Relaxed structures from a DFT study of an O vacancy holding one H in amorphous In-Zn oxide (In:Zn = 5:1)

They can include metastable forms and reference structures, such as a clean host or a free molecule. Learned potentials proposed many of the starting structures, and made any amorphous part.

A periodic cell (HIn60O101Zn12, charge +1), relaxed in r2SCAN:
174
Lattice="13.2563 0 0 0 13.2563 0 0 0 13.2563" pbc="T T T"
In 8.033 5.527 0.015
In 11.611 10.105 0.007
O 2.355 2.025 0.06
O 3.196 12.404 0.065
O 10.017 1.554 0.196
In 11.873 6.149 0.193
In 1.717 8.239 0.284
In 0.863 3.508 0.672
O 10.728 11.945 0.684
In 11.839 0.626 0.949
In 3.952 5.194 0.881
O 7.211 7.301 0.918
O 11.361 8.146 0.923
O 3.075 9.751 0.934
O 9.812 6.002 1.045
In 4.126 1.13 1.083
O 7.765 3.628 1.12
O 0.22 9.807 1.075
O 0.641 13.082 1.162
Zn 9.301 8.214 1.312
In 1.665 11.304 1.358
O 3.13 7.038 1.539
In 6.286 11.214 1.453
O 12.979 2.263 1.889
O 4.769 3.261 1.875
O 2.298 4.309 1.898
In 9.282 2.321 2.02
O 12.959 5.198 1.989
O 5.258 12.939 2.33
Zn 1.461 6.009 2.623
O 10.525 0.644 2.737
O 5.552 9.519 2.708
O 7.874 11.633 2.744
O 2.961 1.247 2.85
In 12.362 8.597 2.8
In 3.451 8.945 2.81
In 10.012 11.713 2.755
In 6.567 3.612 2.938
In 6.537 7.102 2.861
O 1.052 7.88 2.96
O 10.589 9.733 2.976
In 0.882 0.781 3.06
In 9.581 5.802 3.143
O 7.597 1.827 3.191
O 10.269 3.8 3.171
O 8.57 7.804 3.153
O 2.533 11.03 3.314
In 12.316 3.702 3.353
In 3.316 3.352 3.501
O 7.556 5.325 3.552
O 12.822 12.375 3.551
In 6.977 13.237 3.771
O 11.205 7.059 4.045
In 3.798 12.815 4.064
O 2.524 5.354 4.284
O 12.914 1.869 4.483
O 5.103 4.031 4.499
In 6.31 9.913 4.584
In 11.42 0.34 4.723
In 4.262 6.507 4.707
In 9.755 8.712 4.684
In 0.845 11.228 4.719
O 3.232 8.372 4.782
O 10.211 11.962 4.82
O 13.026 9.335 4.884
O 5.525 11.774 4.856
O 1.885 13.102 4.902
Zn 1.32 8.006 4.957
O 2.21 2.753 5.225
O 12.669 4.574 5.27
O 8.129 9.84 5.371
O 4.776 0.906 5.498
O 5.915 8.078 5.61
O 7.844 0.033 5.662
H 6.799 7.67 5.67
O 8.088 3.629 6.048
In 1.468 4.644 5.978
In 11.768 6.434 6.05
In 0.855 1.19 6.144
O 10.575 1.703 6.165
In 6.151 4.449 6.207
O 9.597 7.027 6.201
O 0.934 6.649 6.356
In 9.025 11.441 6.421
Zn 11.675 3.324 6.51
O 12.669 12.909 6.597
In 8.524 1.755 6.725
In 3.629 2.173 6.672
O 10.332 9.66 6.657
O 1.22 10.627 6.694
O 4.33 5.97 6.777
In 5.926 12.839 6.753
In 12.418 9.694 6.957
O 7.078 6.053 7.07
In 8.945 5.176 7.181
O 13.01 2.371 7.519
O 10.995 4.874 7.452
O 5.074 3.308 7.589
O 12.139 7.745 7.664
O 7.312 11.574 7.748
O 2.355 0.913 7.769
O 2.272 3.792 7.756
In 5.618 7.419 7.761
In 9.1 8.264 7.869
In 2.864 10.268 7.878
O 4.483 11.717 7.869
In 11.349 0.72 8.015
O 6.951 1.04 7.987
Zn 0.482 12.213 8.18
O 10.02 12.181 8.201
In 0.761 7.064 8.419
O 7.117 8.682 8.425
In 3.824 4.896 8.618
O 4.356 8.937 8.567
O 9.52 1.514 8.699
O 12.546 10.715 8.8
O 7.702 3.75 9.019
In 1.154 2.091 9.092
O 9.203 6.285 9.058
O 1.588 8.848 9.062
In 6.123 10.435 9.113
In 6.033 2.43 9.274
O 1.951 11.558 9.302
In 8.273 12.973 9.264
O 12.916 0.448 9.392
O 5.435 6.11 9.525
O 13.097 5.722 9.637
In 3.646 12.78 9.593
In 11.09 5.465 9.686
O 2.514 6.271 9.667
O 9.633 9.107 9.655
In 10.704 10.809 9.781
O 5.326 0.641 10.1
In 7.427 5.605 10.057
O 10.955 3.483 10.348
O 4.583 3.667 10.265
In 3.308 8.167 10.261
In 9.05 2.76 10.417
O 7.589 11.315 10.424
In 0.619 10.221 10.524
O 4.585 11.041 10.539
O 2.47 0.941 10.648
O 1.184 3.289 10.74
O 10.391 12.491 11.002
O 8.056 1.002 11.068
Zn 12.239 13.039 11.086
In 1.137 5.388 11.246
O 11.87 9.674 11.28
Zn 12.411 2.905 11.408
Zn 4.674 5.645 11.379
In 9.64 8.043 11.392
In 3.28 2.721 11.549
O 7.887 4.118 11.649
O 10.8 6.387 11.588
O 7.741 7.034 11.591
O 2.231 9.363 11.698
Zn 6.259 0.281 11.755
O 4.495 7.595 11.849
O 0.331 11.827 11.861
Zn 7.693 10.555 12.154
O 12.733 1.242 12.328
O 2.976 4.801 12.277
In 1.478 0.251 12.416
In 3.962 10.541 12.412
O 12.853 4.391 12.581
O 0.547 6.877 12.644
In 9.201 13.115 12.593
O 5.228 1.768 12.672
Zn 6.185 7.947 12.677
Zn 6.463 3.227 12.91
O 9.196 9.467 12.911
O 5.708 5.098 12.996
O 5.965 9.966 13.029
O 7.272 12.407 13.095

A periodic cell (HIn60O101Zn12, charge +1), relaxed in HSE06:
174
Lattice="13.2563 0 0 0 13.2563 0 0 0 13.2563" pbc="T T T"
O 2.355 2.034 0.046
In 8.003 5.524 0.061
O 3.19 12.398 0.065
O 10.019 1.504 0.212
In 11.892 6.17 0.18
In 1.73 8.248 0.274
In 0.87 3.528 0.683
O 10.776 11.913 0.7
In 3.937 5.196 0.842
O 11.439 8.176 0.916
O 3.078 9.75 0.927
In 11.855 0.617 0.957
O 9.805 6.073 1.027
O 6.968 7.116 0.987
In 4.133 1.153 1.084
O 7.775 3.619 1.134
O 0.273 9.824 1.085
O 0.651 13.082 1.171
Zn 9.432 8.316 1.393
In 6.292 11.239 1.449
In 1.699 11.322 1.368
O 3.136 7.043 1.53
O 13.001 2.264 1.884
O 4.781 3.289 1.868
O 2.314 4.315 1.896
In 9.295 2.299 2.012
O 12.97 5.182 1.983
O 5.272 12.961 2.326
Zn 1.486 6.013 2.62
O 10.549 0.629 2.731
O 5.536 9.602 2.717
O 7.902 11.675 2.692
O 2.974 1.262 2.839
In 12.357 8.602 2.824
In 3.487 8.972 2.788
In 10.025 11.699 2.751
In 6.579 3.566 2.941
In 6.542 7.017 2.968
O 1.009 7.853 2.978
O 10.54 9.687 2.955
In 0.897 0.791 3.06
O 10.293 3.799 3.11
In 9.583 5.783 3.1
O 8.558 7.768 3.135
O 7.625 1.799 3.171
In 12.325 3.697 3.345
O 2.551 11.064 3.31
In 3.348 3.376 3.496
O 7.594 5.26 3.566
O 12.85 12.388 3.566
In 7.009 13.223 3.769
O 11.17 7.052 4.06
In 3.814 12.849 4.063
O 2.595 5.373 4.285
O 12.91 1.872 4.47
O 5.154 3.846 4.522
In 6.278 9.937 4.592
In 11.431 0.336 4.712
O 3.204 8.427 4.745
In 9.712 8.678 4.694
In 0.88 11.254 4.723
In 4.262 6.609 4.755
O 5.546 11.81 4.846
O 10.217 11.966 4.806
O 13.018 9.386 4.867
O 1.897 13.131 4.891
Zn 1.302 8.03 4.952
O 2.202 2.774 5.189
O 12.67 4.582 5.262
O 8.13 9.883 5.286
O 4.738 0.878 5.552
O 7.848 0.044 5.665
H 6.714 7.768 5.744
O 5.854 8.219 5.733
In 1.48 4.669 5.936
In 11.748 6.423 6.048
In 0.848 1.21 6.127
O 8.084 3.626 6.125
O 10.574 1.688 6.161
In 6.147 4.456 6.182
O 9.595 7.053 6.245
O 0.965 6.657 6.35
In 9.023 11.44 6.401
Zn 11.669 3.329 6.52
In 3.609 2.204 6.646
O 12.682 12.915 6.583
In 8.53 1.748 6.74
O 10.305 9.66 6.659
O 1.249 10.609 6.678
O 4.341 6.002 6.786
In 5.927 12.843 6.758
In 12.399 9.711 6.925
O 7.066 6.088 6.977
In 8.92 5.208 7.189
O 10.97 4.888 7.442
O 12.994 2.357 7.514
O 5.063 3.321 7.565
O 12.168 7.761 7.601
O 2.329 0.953 7.743
O 2.268 3.822 7.701
O 7.31 11.564 7.724
In 5.642 7.408 7.82
In 9.105 8.273 7.909
In 2.876 10.267 7.884
O 4.494 11.71 7.888
In 11.343 0.696 7.993
O 6.957 1.025 7.997
Zn 0.485 12.207 8.165
O 10.013 12.161 8.203
In 0.757 7.077 8.399
O 7.134 8.683 8.465
In 3.807 4.897 8.586
O 4.361 8.938 8.599
O 9.529 1.498 8.695
O 12.547 10.703 8.771
In 1.127 2.066 9.078
O 7.655 3.723 9.08
O 9.17 6.246 9.082
O 1.592 8.846 9.06
In 6.12 10.443 9.104
In 5.992 2.427 9.241
O 1.965 11.562 9.285
In 8.275 12.955 9.252
O 12.898 0.435 9.374
O 5.463 6.061 9.514
O 13.069 5.78 9.639
In 3.659 12.773 9.616
In 11.072 5.463 9.708
O 2.508 6.267 9.651
O 9.7 9.054 9.692
In 10.723 10.785 9.781
O 5.318 0.658 10.096
In 7.426 5.565 10.132
O 4.511 3.643 10.222
In 3.286 8.158 10.259
In 9.034 2.742 10.412
O 10.924 3.495 10.374
O 7.6 11.289 10.4
In 0.644 10.24 10.506
O 2.457 0.929 10.647
O 4.608 11.071 10.561
O 1.146 3.288 10.693
O 10.415 12.437 11.022
O 8.093 0.968 11.061
Zn 12.251 13.033 11.083
In 1.113 5.39 11.225
Zn 4.626 5.614 11.34
O 11.933 9.711 11.277
Zn 12.395 2.908 11.426
In 9.588 8.017 11.443
In 3.223 2.728 11.52
O 10.818 6.418 11.589
O 7.716 7.011 11.649
Zn 6.278 0.291 11.746
O 7.926 4.112 11.689
O 2.244 9.374 11.69
O 4.46 7.556 11.825
O 0.362 11.837 11.85
Zn 7.662 10.537 12.147
O 12.726 1.233 12.332
O 2.913 4.784 12.266
In 1.479 0.257 12.429
In 3.956 10.555 12.41
O 12.868 4.398 12.582
O 0.571 6.876 12.649
In 9.221 13.085 12.584
O 5.25 1.734 12.692
Zn 6.106 7.921 12.743
Zn 6.465 3.212 12.922
O 5.641 5.022 12.926
O 9.149 9.423 12.94
O 5.939 9.966 13.048
O 7.301 12.38 13.074
In 11.723 10.134 13.247
